Relaxed structures: I4/mcm CoSn2(100) on P63mc AlN(0001)A

2 cells of CoSn2(100) on 8 of AlN(0001)A, with [010] along [11-20]; the film is strained by −0.8% and −1.4% in the plane and +0.7% along its normal. The learned potential PET-MAD placed the film on the substrate, for up to three pairs of terminations. DFT then relaxed up to 6 Å on each side of the interface, with the rest of the substrate held and the rest of the film rigid, and the same atoms of each slab alone.

The interface (72 Al, 16 Co, 72 N and 32 Sn atoms), relaxed in r2SCAN+rVV10:
192
Lattice="6.2031 0 0 0 10.7442 0 0 0 48" pbc="T T F"
Al 4.652 2.683 6.647
Al 1.55 8.056 6.647
N 4.652 1.018 7.488
N 3.21 3.516 7.49
N 6.093 3.517 7.491
N 1.55 6.39 7.488
N 0.108 8.888 7.49
N 2.991 8.889 7.491
N 1.548 0.893 7.732
N 4.65 6.265 7.732
Al 1.549 4.474 7.89
Al 4.651 9.846 7.89
Al 0.085 1.739 8.248
Al 3.015 1.738 8.248
Al 4.651 4.575 8.248
Al 3.187 7.111 8.248
Al 6.117 7.11 8.248
Al 1.55 9.947 8.248
N 1.549 4.475 9.905
N 4.651 9.847 9.905
N 3.11 1.794 10.112
N 6.194 1.795 10.112
N 4.651 4.465 10.112
N 0.009 7.166 10.112
N 3.092 7.167 10.112
N 1.549 9.837 10.112
Al 4.651 0.88 10.648
Al 0.01 3.589 10.648
Al 3.088 3.586 10.646
Al 1.55 6.252 10.648
Al 3.112 8.961 10.648
Al 6.19 8.958 10.646
Al 1.55 0.893 10.665
Al 4.652 6.265 10.665
N 1.551 0.895 12.542
N 4.652 0.895 12.542
N 0 3.581 12.542
N 3.102 3.581 12.542
N 1.551 6.267 12.542
N 4.652 6.267 12.542
N 0 8.954 12.542
N 3.102 8.954 12.542
Al 0 1.791 13.13
Al 3.102 1.791 13.13
Al 1.551 4.477 13.13
Al 4.652 4.477 13.13
Al 0 7.163 13.13
Al 3.102 7.163 13.13
Al 1.551 9.849 13.13
Al 4.652 9.849 13.13
N 0 1.791 15.028
N 3.102 1.791 15.028
N 1.551 4.477 15.028
N 4.652 4.477 15.028
N 0 7.163 15.028
N 3.102 7.163 15.028
N 1.551 9.849 15.028
N 4.652 9.849 15.028
Al 1.551 0.895 15.616
Al 4.652 0.895 15.616
Al 0 3.581 15.616
Al 3.102 3.581 15.616
Al 1.551 6.267 15.616
Al 4.652 6.267 15.616
Al 0 8.954 15.616
Al 3.102 8.954 15.616
N 1.551 0.895 17.514
N 4.652 0.895 17.514
N 0 3.581 17.514
N 3.102 3.581 17.514
N 1.551 6.267 17.514
N 4.652 6.267 17.514
N 0 8.954 17.514
N 3.102 8.954 17.514
Al 0 1.791 18.102
Al 3.102 1.791 18.102
Al 1.551 4.477 18.102
Al 4.652 4.477 18.102
Al 0 7.163 18.102
Al 3.102 7.163 18.102
Al 1.551 9.849 18.102
Al 4.652 9.849 18.102
N 0 1.791 20
N 3.102 1.791 20
N 1.551 4.477 20
N 4.652 4.477 20
N 0 7.163 20
N 3.102 7.163 20
N 1.551 9.849 20
N 4.652 9.849 20
Al 1.551 0.895 20.588
Al 4.652 0.895 20.588
Al 0 3.581 20.588
Al 3.102 3.581 20.588
Al 1.551 6.267 20.588
Al 4.652 6.267 20.588
Al 0 8.954 20.588
Al 3.102 8.954 20.588
N 1.551 0.895 22.485
N 4.652 0.895 22.485
N 0 3.581 22.485
N 3.102 3.581 22.485
N 1.551 6.267 22.485
N 4.652 6.267 22.485
N 0 8.954 22.485
N 3.102 8.954 22.485
Al 3.107 1.79 23.075
Al 6.2 1.795 23.093
Al 1.549 4.472 23.083
Al 4.657 4.467 23.08
Al 0.004 7.16 23.073
Al 3.097 7.161 23.054
Al 1.55 9.851 23.076
Al 4.649 9.857 23.061
N 3.092 7.156 24.931
N 4.635 9.87 24.944
N 0.002 1.798 25.01
N 3.115 1.786 24.966
N 1.555 4.464 24.984
N 4.668 4.451 24.981
N 0.003 7.156 24.979
N 1.542 9.85 24.989
Al 1.571 0.914 25.55
Al 4.629 6.252 25.501
Al 3.119 8.937 25.527
Al 6.157 8.967 25.518
Al 4.648 0.891 25.607
Al 0.023 3.589 25.63
Al 3.102 3.566 25.581
Al 1.571 6.247 25.567
N 4.602 6.25 27.369
N 3.072 8.905 27.398
N 6.147 8.961 27.408
N 1.597 0.9 27.458
N 4.666 0.949 27.517
N 3.147 3.523 27.452
N 1.569 6.296 27.461
N 6.198 3.562 27.589
Al 1.536 9.83 27.826
Al 6.182 7.152 27.874
Al 0.037 1.761 28.06
Al 4.62 4.468 28.057
Al 3.099 7.166 28.112
Al 3.135 1.807 28.234
Sn 4.555 9.864 28.639
Sn 1.661 4.487 28.683
Sn 5.211 6.151 30.183
Sn 1.353 8.621 30.216
Sn 1.231 1.048 30.605
Co 3.258 4.596 30.744
Co 3.361 2.184 30.795
Co 3.321 10.124 30.886
Co 3.271 7.371 31.119
Sn 5.335 3.376 31.874
Sn 5.297 8.806 31.94
Sn 1.287 5.975 31.962
Sn 4.342 0.728 32.819
Sn 2.089 3.179 32.84
Sn 2.127 8.971 33.011
Sn 4.281 6.06 33.078
Co 0.109 4.715 33.995
Co 0.027 2.053 34.077
Co 0.096 7.432 34.12
Co 0.019 10.07 34.13
Sn 2.13 0.693 35.086
Sn 4.184 3.387 35.087
Sn 2.13 6.066 35.086
Sn 4.184 8.759 35.087
Sn 5.23 0.695 36.143
Sn 1.083 3.385 36.143
Sn 5.23 6.067 36.143
Sn 1.083 8.757 36.143
Co 3.157 2.04 37.169
Co 3.155 4.727 37.168
Co 3.157 7.412 37.169
Co 3.155 10.099 37.168
Sn 1.154 0.699 38.183
Sn 5.159 3.385 38.179
Sn 1.154 6.071 38.183
Sn 5.159 8.757 38.179
Sn 4.138 0.699 39.533
Sn 2.175 3.385 39.53
Sn 4.138 6.071 39.533
Sn 2.175 8.757 39.53
Co 0.054 2.042 40.062
Co 0.054 4.726 40.063
Co 0.054 7.414 40.062
Co 0.054 10.098 40.063
Sn 1.699 0.7 41.445
Sn 1.699 6.072 41.445
Sn 4.62 3.383 41.453
Sn 4.62 8.755 41.453

The strained slab of I4/mcm CoSn2(100) alone (16 Co and 32 Sn atoms), relaxed in r2SCAN+rVV10:
48
Lattice="6.2031 0 0 0 10.7442 0 0 0 25.6" pbc="T T F"
Sn 4.811 0.641 6.933
Sn 1.548 3.328 6.933
Sn 4.812 6.016 6.934
Sn 1.548 8.699 6.934
Co 3.18 1.984 8.32
Co 3.18 4.671 8.32
Co 3.18 7.357 8.322
Co 3.18 10.043 8.32
Sn 1.067 0.641 8.877
Sn 5.294 3.328 8.876
Sn 1.067 6.013 8.878
Sn 5.293 8.7 8.879
Sn 4.288 0.643 10.21
Sn 2.072 3.327 10.21
Sn 4.288 6.014 10.21
Sn 2.072 8.699 10.211
Co 0.079 1.984 11.215
Co 0.078 4.67 11.212
Co 0.078 7.356 11.214
Co 0.078 10.043 11.212
Sn 2.154 0.637 12.275
Sn 4.207 3.331 12.277
Sn 2.154 6.009 12.275
Sn 4.207 8.703 12.277
Sn 5.253 0.639 13.332
Sn 1.107 3.329 13.332
Sn 5.253 6.011 13.332
Sn 1.107 8.701 13.332
Co 3.18 1.984 14.358
Co 3.179 4.671 14.358
Co 3.18 7.356 14.358
Co 3.179 10.043 14.358
Sn 1.178 0.643 15.373
Sn 5.183 3.328 15.369
Sn 1.178 6.014 15.373
Sn 5.183 8.7 15.369
Sn 4.161 0.642 16.723
Sn 2.198 3.328 16.72
Sn 4.161 6.014 16.723
Sn 2.198 8.7 16.72
Co 0.078 1.986 17.252
Co 0.078 4.67 17.252
Co 0.078 7.358 17.252
Co 0.078 10.042 17.252
Sn 1.722 0.644 18.634
Sn 4.643 3.326 18.643
Sn 1.722 6.016 18.634
Sn 4.643 8.698 18.643

The interface (72 Al, 16 Co, 72 N and 32 Sn atoms), relaxed in r2SCAN+rVV10:
192
Lattice="6.2031 0 0 0 10.7442 0 0 0 48" pbc="T T F"
N 1.55 0.866 6.676
N 3.122 3.594 6.672
N 6.178 3.592 6.675
N 4.652 6.238 6.676
N 0.02 8.966 6.672
N 3.076 8.964 6.675
Al 4.651 4.475 7.122
Al 1.549 9.847 7.122
Al 0.213 1.912 7.208
Al 2.885 1.915 7.207
Al 1.548 4.227 7.207
Al 3.315 7.284 7.208
Al 5.987 7.287 7.207
Al 4.65 9.599 7.207
N 3.123 1.777 9.062
N 6.18 1.777 9.063
N 1.55 4.501 9.062
N 4.652 4.476 9.091
N 0.022 7.149 9.062
N 3.079 7.149 9.063
N 1.55 9.848 9.091
N 4.652 9.873 9.062
Al 1.55 0.866 9.637
Al 3.126 3.595 9.637
Al 6.177 3.595 9.637
Al 4.652 6.238 9.637
Al 0.024 8.967 9.637
Al 3.076 8.967 9.637
Al 4.651 0.894 9.663
Al 1.55 6.266 9.663
N 1.551 0.895 11.534
N 4.652 0.895 11.534
N 0 3.581 11.534
N 3.102 3.581 11.534
N 1.551 6.267 11.534
N 4.652 6.267 11.534
N 0 8.954 11.534
N 3.102 8.954 11.534
Al 0 1.791 12.122
Al 3.102 1.791 12.122
Al 1.551 4.477 12.122
Al 4.652 4.477 12.122
Al 0 7.163 12.122
Al 3.102 7.163 12.122
Al 1.551 9.849 12.122
Al 4.652 9.849 12.122
N 0 1.791 14.02
N 3.102 1.791 14.02
N 1.551 4.477 14.02
N 4.652 4.477 14.02
N 0 7.163 14.02
N 3.102 7.163 14.02
N 1.551 9.849 14.02
N 4.652 9.849 14.02
Al 1.551 0.895 14.608
Al 4.652 0.895 14.608
Al 0 3.581 14.608
Al 3.102 3.581 14.608
Al 1.551 6.267 14.608
Al 4.652 6.267 14.608
Al 0 8.954 14.608
Al 3.102 8.954 14.608
N 1.551 0.895 16.506
N 4.652 0.895 16.506
N 0 3.581 16.506
N 3.102 3.581 16.506
N 1.551 6.267 16.506
N 4.652 6.267 16.506
N 0 8.954 16.506
N 3.102 8.954 16.506
Al 0 1.791 17.094
Al 3.102 1.791 17.094
Al 1.551 4.477 17.094
Al 4.652 4.477 17.094
Al 0 7.163 17.094
Al 3.102 7.163 17.094
Al 1.551 9.849 17.094
Al 4.652 9.849 17.094
N 0 1.791 18.991
N 3.102 1.791 18.991
N 1.551 4.477 18.991
N 4.652 4.477 18.991
N 0 7.163 18.991
N 3.102 7.163 18.991
N 1.551 9.849 18.991
N 4.652 9.849 18.991
Al 1.551 0.895 19.58
Al 4.652 0.895 19.58
Al 0 3.581 19.58
Al 3.102 3.581 19.58
Al 1.551 6.267 19.58
Al 4.652 6.267 19.58
Al 0 8.954 19.58
Al 3.102 8.954 19.58
N 1.551 0.895 21.477
N 4.652 0.895 21.477
N 0 3.581 21.477
N 3.102 3.581 21.477
N 1.551 6.267 21.477
N 4.652 6.267 21.477
N 0 8.954 21.477
N 3.102 8.954 21.477
Al 0 1.791 22.066
Al 3.102 1.791 22.066
Al 1.551 4.477 22.066
Al 4.652 4.477 22.066
Al 0 7.163 22.066
Al 3.102 7.163 22.066
Al 1.551 9.849 22.066
Al 4.652 9.849 22.066
N 0.017 1.789 23.947
N 3.111 1.792 23.951
N 1.534 4.494 23.969
N 4.646 4.48 23.98
N 6.193 7.146 23.992
N 3.091 7.156 23.981
N 1.56 9.841 23.97
N 4.645 9.832 23.987
Al 1.565 0.896 24.544
Al 4.671 0.903 24.509
Al 3.077 3.585 24.508
Al 6.202 3.57 24.538
Al 0.014 8.94 24.525
Al 1.552 6.274 24.607
Al 4.628 6.269 24.587
Al 3.087 8.927 24.578
N 1.605 0.905 26.422
N 4.705 0.882 26.389
N 3.047 3.594 26.395
N 6.182 3.557 26.44
N 0.016 8.943 26.431
N 4.601 6.236 26.532
N 1.545 6.296 26.541
N 3.105 8.927 26.527
Al 4.669 9.851 26.817
Al 4.616 4.413 26.898
Al 3.159 1.803 26.99
Al 0.06 1.763 27.127
Al 1.507 4.474 27.05
Al 6.166 7.162 27.064
Al 1.552 9.872 27.065
Al 3.082 7.168 27.328
N 0.117 1.624 28.953
N 3.186 7.297 29.232
Sn 4.3 2.031 29.417
Sn 5.375 7.477 29.639
Sn 1.265 10.618 29.62
Sn 1.537 4.428 29.713
Co 3.257 8.626 30.647
Co 3.252 6.133 30.709
Co 3.204 0.601 31.119
Co 3.302 3.436 31.175
Sn 5.422 4.711 31.527
Sn 5.349 10.057 31.555
Sn 1.189 7.387 31.78
Sn 1.319 2.061 31.95
Sn 4.354 7.382 32.831
Sn 4.43 1.995 32.908
Sn 2.202 9.979 32.933
Sn 2.243 4.815 32.971
Co 0.198 3.378 33.934
Co 0.181 6.041 33.889
Co 0.148 8.754 33.872
Co 0.199 0.683 33.958
Sn 2.272 2.022 35
Sn 4.325 4.715 35.001
Sn 2.272 7.394 35
Sn 4.325 10.087 35.001
Sn 5.371 2.023 36.057
Sn 1.225 4.713 36.057
Sn 5.371 7.395 36.057
Sn 1.225 10.085 36.057
Co 3.297 0.683 37.082
Co 3.298 3.368 37.083
Co 3.297 6.055 37.082
Co 3.298 8.74 37.083
Sn 1.296 2.027 38.097
Sn 5.301 4.713 38.093
Sn 1.296 7.399 38.097
Sn 5.301 10.085 38.093
Sn 4.279 2.027 39.447
Sn 2.316 4.713 39.444
Sn 4.279 7.399 39.447
Sn 2.316 10.085 39.444
Co 0.196 0.682 39.977
Co 0.196 3.37 39.976
Co 0.196 6.054 39.977
Co 0.196 8.742 39.976
Sn 1.84 2.028 41.359
Sn 4.761 4.711 41.367
Sn 1.84 7.4 41.359
Sn 4.761 10.083 41.367
